Relaxed structures from a DFT study of a vacancy of In in free-standing monolayer InSe

They can include metastable forms and reference structures, such as a clean host or a free molecule. Learned potentials proposed many of the starting structures, and made any amorphous part.

A slab (In71Se72, net moment 1 μB), relaxed in HSE06:
143
Lattice="24.2335 0 0 -12.1167 20.9868 0 0 0 21" pbc="T T F"
Se 12.118 2.331 7.844
Se 20.179 2.332 7.768
Se -2.017 5.821 7.789
Se 6.067 5.835 7.836
Se 14.139 5.828 7.848
Se -0.003 9.331 7.844
Se 4.04 9.333 7.843
Se 8.081 9.333 7.848
Se 12.118 9.332 7.849
Se 16.155 9.329 7.844
Se -2.021 12.83 7.844
Se 2.02 12.827 7.849
Se -8.079 16.343 7.807
Se 0.001 16.325 7.845
Se 8.083 16.347 7.81
Se 12.115 16.315 7.774
Se -6.072 19.803 7.786
Se 6.083 19.815 7.807
Se 4.053 2.323 7.876
Se 8.076 2.32 7.853
Se 16.159 2.324 7.86
Se 2.003 5.836 7.91
Se 10.099 5.827 7.852
Se 18.178 5.826 7.861
Se -4.039 9.324 7.856
Se -6.065 12.831 7.853
Se 6.066 12.836 7.854
Se 10.097 12.835 7.859
Se 14.138 12.836 7.862
Se -4.048 16.328 7.86
Se 4.05 16.331 7.859
Se -2.029 19.824 7.86
Se 2.028 19.823 7.855
Se -10.367 19.954 8.433
Se 10.364 19.978 8.444
Se -0.051 2.012 8.475
In 1.996 3.464 8.999
In 12.12 0 9.102
In 20.16 0.043 9.116
In 6.082 3.512 9.103
In 10.102 3.491 9.101
In 14.139 3.494 9.102
In 18.2 3.477 9.097
In 22.113 3.525 9.111
In -4.023 6.982 9.095
In -0.065 7.009 9.101
In 4.074 7.014 9.102
In 8.088 7.004 9.1
In 12.124 6.999 9.101
In 16.156 6.999 9.102
In -2.025 10.503 9.1
In 2.018 10.497 9.1
In 6.065 10.505 9.1
In 10.102 10.504 9.103
In 14.14 10.501 9.102
In 18.169 10.497 9.101
In -8.08 14.027 9.099
In -4.043 13.992 9.102
In -0.002 13.996 9.1
In 4.042 13.998 9.102
In 8.085 14.03 9.099
In 12.117 14.03 9.099
In 10.121 17.438 9.109
In 14.114 17.418 9.117
In -6.082 17.498 9.096
In -2.02 17.487 9.103
In 2.022 17.49 9.102
In 6.085 17.506 9.098
In -8.04 20.948 9.124
In -4.078 20.962 9.097
In 4.075 20.968 9.098
In 12.116 20.849 10.503
In 12.119 0 11.9
In 20.159 0.043 11.887
In 6.082 3.512 11.898
In 10.102 3.491 11.9
In 14.139 3.494 11.899
In 18.199 3.477 11.904
In 22.11 3.526 11.884
In -4.023 6.982 11.904
In -0.065 7.009 11.897
In 4.074 7.014 11.897
In 8.088 7.004 11.901
In 12.123 6.999 11.901
In 16.156 6.999 11.899
In -2.025 10.503 11.9
In 2.017 10.497 11.899
In 6.065 10.505 11.901
In 10.102 10.504 11.9
In 14.139 10.501 11.9
In 18.168 10.497 11.9
In -8.08 14.027 11.905
In -4.043 13.992 11.9
In -0.002 13.996 11.901
In 4.042 13.998 11.9
In 8.085 14.03 11.905
In 12.116 14.03 11.906
In 10.12 17.438 11.896
In 14.114 17.42 11.891
In -6.082 17.498 11.908
In -2.02 17.487 11.9
In 2.021 17.49 11.9
In 6.084 17.506 11.905
In -8.041 20.949 11.882
In -4.079 20.962 11.906
In 4.074 20.968 11.904
In 1.996 3.464 11.993
Se -0.052 2.011 12.518
Se -10.368 19.954 12.574
Se 10.361 19.976 12.564
Se 4.05 2.326 13.124
Se 8.075 2.321 13.149
Se 16.159 2.325 13.141
Se 2.002 5.834 13.087
Se 10.099 5.827 13.15
Se 18.178 5.826 13.139
Se -4.039 9.324 13.145
Se -6.064 12.831 13.15
Se 6.065 12.836 13.149
Se 10.096 12.834 13.144
Se 14.138 12.836 13.141
Se -4.048 16.328 13.143
Se 4.05 16.331 13.143
Se -2.029 19.824 13.143
Se 2.027 19.823 13.147
Se 12.118 2.331 13.157
Se 20.18 2.333 13.232
Se -2.017 5.82 13.208
Se 6.066 5.835 13.165
Se 14.139 5.828 13.153
Se -0.003 9.33 13.155
Se 4.039 9.332 13.157
Se 8.08 9.332 13.154
Se 12.118 9.332 13.153
Se 16.155 9.329 13.158
Se -2.02 12.83 13.157
Se 2.02 12.826 13.152
Se -8.079 16.342 13.197
Se 0.001 16.324 13.157
Se 8.082 16.346 13.194
Se 12.114 16.314 13.231
Se -6.072 19.803 13.218
Se 6.082 19.815 13.196

A slab (In71Se72, net moment 1 μB), relaxed in HSE06:
143
Lattice="24.2335 0 0 -12.1167 20.9868 0 0 0 21" pbc="T T F"
Se 7.985 16.222 7.602
Se 5.924 19.792 7.604
Se 20.2 2.442 7.73
Se 12.213 16.271 7.726
Se 10.024 19.779 7.691
Se 16.133 2.351 7.825
Se 6.024 12.766 7.821
Se 10.102 12.796 7.824
Se 3.972 16.284 7.769
Se 1.951 19.822 7.822
Se 12.082 2.336 7.879
Se -2.005 5.806 7.931
Se 10.077 5.818 7.905
Se 14.128 5.837 7.875
Se 18.174 5.859 7.872
Se -4.037 9.325 7.902
Se -0.009 9.285 7.929
Se 4.01 9.269 7.914
Se 8.063 9.295 7.879
Se 12.119 9.316 7.875
Se 16.159 9.329 7.885
Se -6.059 12.828 7.901
Se -2.038 12.814 7.898
Se 1.984 12.788 7.862
Se 14.161 12.808 7.87
Se -8.091 16.347 7.928
Se -4.08 16.336 7.927
Se -0.05 16.312 7.861
Se -2.085 19.826 7.912
Se 3.976 2.297 8.026
Se 8.029 2.325 7.955
Se 1.98 5.725 8.01
Se 6.026 5.792 7.955
Se -6.17 19.84 8.009
Se -0.061 2.139 8.323
Se -10.297 19.866 8.324
In 20.049 0.021 8.779
In 10.042 17.352 8.778
In 6.038 17.477 8.907
In 8.051 13.974 9.017
In 4.011 20.973 9.018
In 12.08 0.001 9.126
In 14.12 3.498 9.11
In 18.174 3.5 9.068
In 12.108 6.99 9.139
In 16.15 6.998 9.135
In -6.06 10.492 9.149
In 6.04 10.461 9.127
In 10.089 10.479 9.11
In 14.136 10.487 9.134
In -8.079 13.995 9.149
In -0.012 13.985 9.128
In 4.019 13.971 9.065
In 12.118 13.988 9.065
In 1.992 17.482 9.065
In 6.018 3.475 9.238
In 10.076 3.491 9.166
In 22.109 3.513 9.25
In -4.035 6.992 9.152
In -0.012 6.97 9.222
In 4.005 6.954 9.206
In 8.061 6.98 9.166
In -2.022 10.486 9.163
In 2.008 10.475 9.156
In -4.046 13.993 9.161
In 14.095 17.39 9.243
In -6.086 17.491 9.218
In -2.041 17.488 9.155
In -4.091 20.98 9.204
In 3.995 0.028 9.384
In 2.022 3.448 9.388
In 11.723 20.763 9.442
In 20.249 0.088 11.546
In 10.199 17.492 11.544
In 6.115 17.521 11.71
In 8.116 14.071 11.821
Se 10.696 20.166 11.846
In 4.127 20.98 11.822
In 12.158 0.003 11.925
In 14.156 3.493 11.908
In 18.225 3.478 11.874
In 12.125 7 11.939
In 16.167 6.99 11.933
In -6.054 10.496 11.949
In 6.081 10.528 11.925
In 10.103 10.512 11.907
In 14.137 10.504 11.932
In -8.074 14.011 11.949
In 0.019 14.002 11.928
In 4.064 14.016 11.862
In 12.124 14.043 11.871
In 2.053 17.499 11.862
In 8.099 -0.001 12.003
In -1.953 3.475 12.043
In 6.058 3.499 12.041
In 10.114 3.499 11.964
In -4.018 6.989 11.953
In 0.008 7.003 12.023
In 4.047 7.015 12.006
In 8.087 7.009 11.965
In -2.012 10.501 11.962
In 2.034 10.513 11.955
In -4.029 13.994 11.96
In -6.048 17.492 12.019
In -1.995 17.493 11.953
In -10.085 17.553 12.037
In 4.047 0.014 12.179
In 2.03 3.499 12.182
Se 8.187 16.477 12.965
Se 6.247 19.837 12.965
Se 20.206 2.216 13.112
Se 16.198 2.303 13.107
Se 6.112 12.904 13.11
Se 10.094 12.876 13.105
Se 4.133 16.378 13.053
Se 12.021 16.39 13.108
Se 2.114 19.828 13.111
Se 0.02 2.247 13.216
Se 8.115 2.336 13.248
Se 12.154 2.329 13.187
Se 10.114 5.839 13.207
Se 14.149 5.818 13.179
Se 18.188 5.793 13.165
Se 6.081 5.86 13.249
Se -4.036 9.328 13.205
Se 12.113 9.344 13.178
Se 16.153 9.326 13.189
Se 0.013 9.362 13.228
Se 4.07 9.38 13.209
Se 8.094 9.362 13.187
Se -6.058 12.828 13.203
Se -1.995 12.84 13.202
Se 2.063 12.868 13.168
Se 14.111 12.855 13.163
Se -4.003 16.318 13.226
Se 0.058 16.341 13.167
Se -1.96 19.822 13.208
Se -10.162 19.88 13.208
Se -2.025 5.839 13.26
Se 2.037 5.899 13.314
Se -8.073 16.314 13.256
Se -5.991 19.802 13.309
Se 4.096 2.366 13.398

A slab (In71Se72, net moment 1 μB), relaxed in HSE06:
143
Lattice="24.2335 0 0 -12.1167 20.9868 0 0 0 21" pbc="T T F"
Se 7.978 16.218 7.6
Se 5.937 19.8 7.644
Se 12.211 16.261 7.72
Se 10.025 19.77 7.685
Se 16.14 2.351 7.845
Se 20.213 2.438 7.771
Se 6.021 12.767 7.826
Se 10.098 12.79 7.821
Se 3.972 16.291 7.779
Se 1.956 19.827 7.841
Se 12.085 2.336 7.896
Se -2.001 5.807 7.947
Se 10.077 5.816 7.914
Se 14.131 5.833 7.887
Se 18.182 5.854 7.889
Se -4.034 9.325 7.91
Se -0.009 9.289 7.942
Se 4.008 9.274 7.921
Se 8.061 9.293 7.883
Se 12.119 9.31 7.877
Se 16.164 9.322 7.888
Se -6.058 12.828 7.904
Se -2.037 12.82 7.904
Se 1.983 12.794 7.87
Se 14.164 12.8 7.867
Se -8.087 16.342 7.921
Se -4.079 16.341 7.931
Se -0.049 16.319 7.873
Se -2.086 19.832 7.929
Se 3.971 2.312 8.039
Se 8.029 2.327 7.966
Se 1.978 5.736 8.014
Se 6.023 5.795 7.965
Se -6.171 19.845 8.016
Se -0.056 2.155 8.334
Se -10.294 19.864 8.295
In 20.075 0.017 8.806
In 10.037 17.341 8.773
In 6.04 17.471 8.924
In 8.05 13.972 9.017
In 4.012 20.979 9.045
In 12.082 0.003 9.144
In 14.124 3.497 9.127
In 18.18 3.499 9.093
In 12.109 6.986 9.146
In 16.156 6.994 9.145
In 6.039 10.462 9.132
In 10.088 10.474 9.11
In 14.139 10.478 9.134
In -8.08 13.991 9.148
In -0.012 13.989 9.137
In 4.018 13.975 9.073
In 12.118 13.976 9.059
In 1.994 17.485 9.08
In 8.022 -0.001 9.218
In 10.076 3.491 9.179
In -4.027 6.993 9.168
In -0.011 6.974 9.243
In 3.999 6.959 9.216
In 8.059 6.98 9.173
In -6.058 10.49 9.153
In -2.022 10.49 9.171
In 2.007 10.48 9.166
In -4.046 13.995 9.165
In 14.096 17.396 9.211
In -6.088 17.492 9.217
In -2.042 17.492 9.165
In 6.018 3.481 9.25
In 22.119 3.527 9.298
In 3.982 0.035 9.363
In 2.024 3.473 9.421
In 11.729 20.774 9.418
In 10.202 17.482 11.534
In 20.29 0.091 11.582
In 6.121 17.521 11.725
In 8.116 14.072 11.822
Se 10.766 20.135 11.838
In 4.133 20.985 11.847
In 12.155 0.005 11.943
In 14.161 3.491 11.926
In 18.237 3.474 11.898
In 12.126 6.995 11.946
In 16.173 6.985 11.943
In 6.081 10.531 11.929
In 10.101 10.505 11.908
In 14.139 10.494 11.932
In -8.078 14.005 11.949
In 0.017 14.009 11.936
In 4.064 14.022 11.87
In 12.12 14.02 11.864
In 2.054 17.503 11.877
In 8.085 0.005 12.018
In 10.111 3.498 11.978
In -4.007 6.991 11.969
In 0.009 7.007 12.046
In 4.038 7.021 12.017
In 8.083 7.008 11.972
In -6.054 10.496 11.952
In -2.013 10.509 11.97
In 2.034 10.521 11.964
In -4.032 14 11.964
In -10.095 17.501 12.004
In -6.057 17.494 12.016
In -2.001 17.497 11.964
In -1.914 3.477 12.088
In 6.052 3.504 12.053
In 4.036 0.04 12.154
In 1.997 3.513 12.212
Se 8.197 16.476 12.971
Se 6.263 19.838 12.976
Se 20.223 2.215 13.135
Se 16.202 2.306 13.131
Se 6.115 12.909 13.114
Se 10.091 12.868 13.106
Se 4.135 16.381 13.067
Se 12.02 16.368 13.099
Se 2.114 19.831 13.129
Se 12.153 2.331 13.203
Se 10.112 5.84 13.216
Se 14.15 5.819 13.19
Se 18.193 5.795 13.179
Se -4.039 9.338 13.213
Se 12.113 9.342 13.181
Se 16.155 9.325 13.194
Se 0.013 9.378 13.238
Se 4.072 9.39 13.216
Se 8.093 9.361 13.191
Se -6.062 12.834 13.205
Se 14.109 12.846 13.162
Se -2 12.851 13.209
Se 2.063 12.878 13.176
Se -4.016 16.326 13.232
Se 0.053 16.347 13.178
Se -10.173 19.842 13.217
Se -1.974 19.825 13.22
Se 0.031 2.256 13.257
Se 8.109 2.339 13.263
Se -2.025 5.858 13.287
Se 2.042 5.92 13.34
Se 6.077 5.864 13.258
Se -8.084 16.316 13.257
Se -6.029 19.805 13.308
Se 4.086 2.364 13.4

A slab (In71Se72, charge -1), relaxed in r2SCAN+rVV10:
143
Lattice="24.0428 0 0 -12.0214 20.8217 0 0 0 21" pbc="T T F"
Se 4.007 2.321 7.745
Se 12.017 16.19 7.742
Se 8.007 2.307 7.846
Se 12.024 2.314 7.828
Se 20.041 2.312 7.758
Se -1.983 5.766 7.792
Se 1.986 5.769 7.791
Se 6.001 5.78 7.849
Se 10.016 5.782 7.833
Se 14.031 5.781 7.833
Se -4.003 9.243 7.84
Se 4.007 9.246 7.84
Se 8.016 9.253 7.829
Se 12.023 9.257 7.832
Se 16.03 9.252 7.828
Se -6.013 12.725 7.834
Se -2 12.722 7.828
Se 2.005 12.723 7.83
Se 6.017 12.728 7.839
Se 10.016 12.734 7.848
Se 14.028 12.734 7.845
Se -8.008 16.209 7.77
Se -4.013 16.199 7.841
Se 0.004 16.193 7.827
Se 8.018 16.216 7.787
Se -6.021 19.654 7.771
Se -2.005 19.667 7.834
Se 2.014 19.667 7.839
Se 6.035 19.656 7.79
Se 16.041 2.306 7.852
Se 18.046 5.777 7.852
Se 0.002 9.237 7.851
Se 4.022 16.201 7.85
Se -10.266 19.807 8.396
Se 10.279 19.811 8.443
Se 0.004 2.013 8.45
In 4.041 0.038 9.093
In 12.024 0.001 9.105
In 20.003 0.045 9.13
In 5.964 3.442 9.099
In 18.083 3.442 9.106
In 2.067 3.479 9.132
In 10.015 3.464 9.105
In 14.032 3.464 9.107
In 21.983 3.477 9.138
In -3.966 6.915 9.106
In 0.001 6.9 9.108
In 3.97 6.916 9.103
In 8.008 6.939 9.107
In 12.023 6.94 9.104
In 16.039 6.939 9.107
In -6.009 10.408 9.105
In -2.002 10.408 9.108
In 2.005 10.409 9.108
In 6.013 10.41 9.107
In 10.016 10.417 9.107
In 14.03 10.417 9.104
In -8.012 13.924 9.096
In -4.006 13.88 9.102
In 0.002 13.88 9.104
In 4.01 13.881 9.108
In 8.017 13.925 9.103
In 12.023 13.935 9.097
In 10.042 17.292 9.126
In 14.009 17.301 9.092
In -6.041 17.369 9.09
In -2.002 17.352 9.102
In 2.007 17.352 9.107
In 6.047 17.37 9.105
In -4.044 20.799 9.096
In 4.05 20.8 9.104
In -0.001 -0.001 10.5
In 12.021 0.002 11.889
In 19.998 0.045 11.89
In 4.047 0.051 11.853
In 5.963 3.442 11.892
In 18.08 3.443 11.899
In 2.055 3.478 11.891
In 10.013 3.464 11.887
In 14.03 3.464 11.889
In 21.986 3.48 11.898
In -3.968 6.919 11.898
In 0.001 6.903 11.902
In 3.97 6.918 11.896
In 8.007 6.939 11.889
In 12.022 6.941 11.89
In 16.037 6.94 11.889
In -6.012 10.412 11.889
In -2.004 10.41 11.89
In 2.005 10.41 11.891
In 6.013 10.41 11.891
In 10.016 10.418 11.889
In 14.029 10.419 11.887
In -8.016 13.928 11.888
In -4.009 13.882 11.885
In 0 13.881 11.89
In 4.009 13.881 11.891
In 8.017 13.926 11.895
In 12.022 13.938 11.891
In 10.038 17.303 11.886
In 14.001 17.295 11.852
In -6.045 17.372 11.884
In -2.005 17.353 11.885
In 2.005 17.353 11.89
In 6.045 17.371 11.899
In -4.048 20.801 11.888
In 4.046 20.8 11.896
Se -10.279 19.817 12.535
Se -0.001 2.024 12.59
Se 10.27 19.814 12.58
Se 8.006 2.306 13.144
Se 16.036 2.307 13.149
Se 6.002 5.778 13.147
Se 18.042 5.781 13.15
Se 10.019 12.736 13.146
Se 14.027 12.737 13.143
Se -4.021 16.204 13.141
Se 4.018 16.201 13.15
Se 4.011 2.307 13.245
Se 12.021 2.315 13.166
Se -1.987 5.779 13.222
Se 1.989 5.776 13.219
Se 10.016 5.782 13.161
Se 14.029 5.782 13.162
Se 0.001 9.244 13.151
Se 4.008 9.248 13.159
Se -4.007 9.25 13.159
Se 8.017 9.253 13.167
Se 12.023 9.258 13.161
Se 16.028 9.255 13.166
Se -6.018 12.731 13.153
Se -2.004 12.727 13.165
Se 2.003 12.725 13.167
Se 6.018 12.729 13.158
Se -8.019 16.221 13.2
Se -0.001 16.195 13.165
Se 8.016 16.214 13.216
Se 12.029 16.196 13.242
Se -6.035 19.657 13.2
Se -2.012 19.668 13.153
Se 2.008 19.668 13.158
Se 6.025 19.655 13.218
Se 20.031 2.316 13.258

A slab (In71Se72, charge -1), relaxed in r2SCAN+rVV10:
143
Lattice="24.0428 0 0 -12.0214 20.8217 0 0 0 21" pbc="T T F"
Se 4.011 2.313 7.751
Se 12.024 2.315 7.829
Se 20.037 2.315 7.751
Se -1.983 5.772 7.785
Se 1.989 5.772 7.785
Se 10.017 5.782 7.834
Se 14.031 5.782 7.834
Se -4.003 9.247 7.84
Se 0.003 9.24 7.849
Se 4.009 9.247 7.839
Se 8.018 9.253 7.829
Se 12.025 9.258 7.834
Se 16.031 9.254 7.829
Se -6.013 12.728 7.839
Se -2.001 12.725 7.83
Se 2.006 12.725 7.83
Se 6.019 12.729 7.839
Se -8.012 16.216 7.787
Se -4.016 16.202 7.849
Se 0.003 16.194 7.83
Se 4.022 16.201 7.848
Se 8.019 16.216 7.784
Se 12.026 16.194 7.75
Se -6.027 19.655 7.787
Se -2.007 19.668 7.839
Se 2.013 19.668 7.839
Se 6.032 19.656 7.785
Se 8.008 2.306 7.851
Se 16.041 2.307 7.85
Se 6.003 5.779 7.851
Se 18.046 5.78 7.851
Se 10.02 12.736 7.85
Se 14.03 12.736 7.85
Se 0.002 2.019 8.431
Se -10.271 19.813 8.435
Se 10.275 19.814 8.43
In 4.046 0.044 9.123
In 12.024 0.002 9.107
In 20.002 0.045 9.12
In 5.965 3.442 9.103
In 18.083 3.443 9.103
In 2.063 3.478 9.119
In 10.016 3.464 9.108
In 14.033 3.464 9.108
In 21.984 3.48 9.12
In -3.966 6.917 9.103
In 0.003 6.902 9.102
In 3.971 6.917 9.102
In 8.009 6.939 9.108
In 12.024 6.941 9.106
In 16.039 6.939 9.108
In -6.009 10.41 9.107
In -2.001 10.41 9.107
In 2.007 10.409 9.107
In 6.015 10.41 9.106
In 10.018 10.418 9.108
In 14.031 10.418 9.107
In -8.012 13.925 9.104
In -4.006 13.881 9.108
In 0.003 13.881 9.105
In 4.012 13.881 9.107
In 8.018 13.927 9.102
In 12.025 13.937 9.102
In 10.042 17.299 9.119
In 14.008 17.299 9.123
In -6.04 17.37 9.105
In -2.002 17.353 9.108
In 2.008 17.352 9.107
In 6.048 17.371 9.101
In -4.043 20.8 9.104
In 4.049 20.8 9.103
In 0.004 -0.001 10.497
In 4.046 0.045 11.882
In 12.024 0.002 11.891
In 20.003 0.045 11.879
In 5.965 3.443 11.896
In 18.083 3.443 11.896
In 2.063 3.479 11.879
In 10.016 3.464 11.889
In 14.033 3.464 11.89
In 21.985 3.479 11.88
In -3.966 6.918 11.895
In 0.003 6.902 11.895
In 3.972 6.917 11.894
In 8.009 6.94 11.89
In 12.024 6.941 11.891
In 16.039 6.94 11.89
In -6.01 10.411 11.891
In -2.001 10.41 11.89
In 2.007 10.41 11.89
In 6.015 10.41 11.89
In 10.018 10.419 11.89
In 14.031 10.418 11.889
In -8.012 13.927 11.896
In -4.006 13.882 11.89
In 0.003 13.881 11.891
In 4.011 13.882 11.89
In 8.018 13.926 11.894
In 12.024 13.937 11.895
In 10.041 17.298 11.878
In 14.007 17.298 11.882
In -6.042 17.371 11.898
In -2.002 17.353 11.89
In 2.007 17.353 11.89
In 6.047 17.371 11.895
In -4.044 20.8 11.896
In 4.049 20.8 11.895
Se 0.003 2.018 12.565
Se -10.271 19.813 12.57
Se 10.277 19.813 12.565
Se 8.008 2.307 13.147
Se 16.04 2.307 13.148
Se 6.003 5.78 13.148
Se 18.045 5.78 13.148
Se 0.003 9.241 13.149
Se 10.019 12.736 13.148
Se 14.029 12.736 13.147
Se -4.016 16.201 13.149
Se 4.021 16.201 13.149
Se 4.011 2.315 13.25
Se 12.024 2.315 13.168
Se 20.037 2.314 13.25
Se -1.983 5.773 13.214
Se 1.989 5.773 13.213
Se 10.017 5.782 13.163
Se 14.031 5.782 13.163
Se -4.004 9.248 13.158
Se 4.009 9.247 13.158
Se 8.018 9.254 13.167
Se 12.024 9.258 13.162
Se 16.03 9.254 13.168
Se -6.014 12.729 13.159
Se -2 12.725 13.167
Se 2.006 12.725 13.167
Se 6.019 12.728 13.158
Se -8.013 16.215 13.215
Se 0.003 16.194 13.167
Se 8.018 16.215 13.212
Se 12.023 16.193 13.249
Se -6.026 19.656 13.215
Se -2.007 19.668 13.159
Se 2.012 19.668 13.158
Se 6.031 19.655 13.213

A slab (In71Se72, charge -1), relaxed in r2SCAN+rVV10:
143
Lattice="24.0428 0 0 -12.0214 20.8217 0 0 0 21" pbc="T T F"
Se 7.947 16.118 7.598
Se 5.911 19.646 7.598
Se 20.056 2.417 7.719
Se 3.961 16.168 7.748
Se 12.118 16.159 7.708
Se 11.987 2.316 7.829
Se 16.013 2.329 7.792
Se 9.993 5.77 7.849
Se 14.017 5.789 7.82
Se 18.036 5.81 7.828
Se 7.999 9.223 7.83
Se 12.021 9.244 7.82
Se -4 9.253 7.842
Se 16.03 9.255 7.82
Se -6.006 12.729 7.839
Se -2.013 12.718 7.843
Se 1.98 12.695 7.818
Se 5.987 12.676 7.787
Se 10.023 12.703 7.787
Se 14.05 12.715 7.825
Se -0.037 16.189 7.818
Se 1.951 19.67 7.789
Se 10.005 19.658 7.8
Se 7.958 2.301 7.911
Se 5.971 5.743 7.911
Se -1.98 5.758 7.881
Se -0.004 9.207 7.893
Se 3.983 9.2 7.867
Se -8.022 16.224 7.869
Se -4.047 16.214 7.889
Se -6.118 19.678 7.948
Se -2.06 19.672 7.864
Se 3.928 2.271 7.974
Se 1.96 5.682 7.96
Se -0.062 2.118 8.397
Se -10.212 19.704 8.388
In 19.912 0.037 8.845
In 9.988 17.225 8.842
In 6.012 17.353 8.923
In 7.997 13.881 9.011
In 4 20.806 9.014
In 11.988 0.001 9.103
In 9.987 3.459 9.133
In 14.01 3.468 9.084
In 18.044 3.47 9.057
In -3.987 6.936 9.12
In 7.989 6.921 9.134
In 12.009 6.934 9.102
In 16.026 6.944 9.099
In -6.01 10.41 9.103
In -2.004 10.406 9.13
In 1.997 10.396 9.131
In 5.995 10.382 9.103
In 10.008 10.4 9.082
In 14.026 10.408 9.096
In -8.006 13.901 9.115
In -4.011 13.883 9.128
In -0.006 13.878 9.101
In 3.996 13.867 9.053
In 12.025 13.893 9.053
In 1.986 17.35 9.054
In -2.02 17.354 9.128
In 5.945 3.434 9.212
In -0.01 6.902 9.215
In 3.96 6.897 9.183
In -6.05 17.361 9.203
In -4.07 20.801 9.178
In 21.917 3.512 9.298
In 14.001 17.216 9.286
In 4 0.04 9.407
In 2.033 3.439 9.415
In 11.689 20.621 9.628
In 20.094 0.089 11.6
In 10.126 17.365 11.596
In 6.078 17.39 11.712
In 18.087 3.453 11.847
In 4.034 13.907 11.835
In 12.033 13.941 11.843
In 8.057 13.964 11.802
In 2.039 17.363 11.836
In 4.099 20.817 11.804
In 12.06 0.004 11.886
In 10.018 3.466 11.916
In 14.037 3.466 11.866
In -3.98 6.948 11.908
In 8.01 6.944 11.917
In 12.022 6.942 11.887
In 16.038 6.938 11.881
In -6.006 10.416 11.886
In -1.995 10.422 11.914
In 2.022 10.432 11.914
In 6.033 10.445 11.886
In 10.019 10.426 11.864
In 14.026 10.422 11.879
In -7.996 13.907 11.903
In -3.994 13.884 11.912
In 0.022 13.894 11.887
In -1.977 17.358 11.912
In 5.968 3.447 12.002
In 0.004 6.933 12.007
In 3.992 6.95 11.97
In -6.014 17.36 11.996
Se 10.582 19.994 11.993
In -4.008 20.804 11.965
In -1.936 3.485 12.073
In -9.972 17.402 12.06
In 1.966 3.448 12.188
In -8.046 20.804 12.178
Se 8.111 16.332 13.002
Se 6.175 19.678 13.006
Se 20.021 2.229 13.143
Se 16.057 2.295 13.096
Se 18.038 5.766 13.139
Se 12.018 9.266 13.149
Se 14.012 12.744 13.133
Se 6.065 12.798 13.102
Se 10.017 12.76 13.093
Se 4.096 16.246 13.053
Se 11.943 16.228 13.14
Se -10.12 19.699 13.137
Se 2.091 19.676 13.103
Se -0.026 2.218 13.17
Se 8.04 2.314 13.216
Se 12.048 2.314 13.164
Se 6.025 5.807 13.218
Se 10.029 5.791 13.179
Se 14.032 5.777 13.15
Se -4.013 9.273 13.176
Se 0.014 9.301 13.202
Se 4.041 9.309 13.189
Se 8.029 9.279 13.163
Se 16.026 9.255 13.156
Se -6 12.715 13.173
Se -1.975 12.743 13.178
Se 2.047 12.769 13.154
Se -3.961 16.185 13.197
Se 0.059 16.212 13.152
Se -1.942 19.668 13.187
Se -2.033 5.853 13.283
Se 2.021 5.867 13.322
Se -7.97 16.14 13.277
Se -5.931 19.636 13.318
Se 4.052 2.337 13.402
